Relaxed structures: P42/mnm SnO2(101) on Cmc21 Mg2PN3(100)

1 cell of SnO2(101) on 1 of Mg2PN3(100), with [010] along [001]; the film is strained by −1.4% and −1.7% in the plane and +1.3% along its normal. The learned potential PET-MAD placed the film on the substrate, for up to three pairs of terminations. DFT then relaxed up to 6 Å on each side of the interface, with the rest of the substrate held and the rest of the film rigid, and the same atoms of each slab alone.

The strained slab of P42/mnm SnO2(101) alone (28 O and 14 Sn atoms), relaxed in r2SCAN+rVV10:
42
Lattice="4.6866 0 0 0 5.6369 0 0 0 32" pbc="T T F"
O 3.646 0.434 7.087
O 2.986 3.252 7.087
Sn 2.316 1.63 7.973
Sn 4.317 4.449 7.973
O 0.692 2.76 8.694
O 1.254 5.579 8.695
O 3.056 1.449 9.855
O 3.577 4.267 9.854
Sn 4.517 2.62 10.616
Sn 2.117 5.438 10.617
O 0.728 0.996 11.459
O 1.219 3.814 11.46
O 3.542 2.478 12.457
O 3.09 5.295 12.459
Sn 4.488 0.873 13.307
Sn 2.145 3.69 13.308
O 1.199 2.083 14.158
O 0.746 4.902 14.155
O 3.542 0.715 15.148
O 3.09 3.533 15.15
Sn 2.145 1.928 16
Sn 4.488 4.747 15.998
O 1.199 0.32 16.849
O 0.746 3.139 16.846
O 3.09 1.771 17.841
O 3.542 4.59 17.839
Sn 2.145 0.165 18.691
Sn 4.488 2.985 18.689
O 0.746 1.377 19.537
O 1.199 4.195 19.54
O 3.073 0.038 20.534
O 3.559 2.853 20.533
Sn 4.461 1.235 21.384
Sn 2.174 4.053 21.385
O 1.234 2.408 22.141
O 0.712 5.225 22.14
O 3.597 1.089 23.305
O 3.038 3.91 23.306
Sn 1.974 2.219 24.03
Sn 4.663 5.037 24.03
O 1.307 0.595 24.924
O 0.641 3.412 24.92
